Relaxed crystal structures

La2MnPd9 (P4/mmm), relaxed in r2SCAN:
{"group": "P4/mmm", "cell": {"a": 4.158, "c": 12.056}, "sites": [["La", "2g", 0, 0, 0.3217], ["Mn", "1a", 0, 0, 0], ["Pd", "1c", 0.5, 0.5, 0], ["Pd", "2e", 0, 0.5, 0.5], ["Pd", "2h", 0.5, 0.5, 0.3263], ["Pd", "4i", 0, 0.5, 0.1486]]}
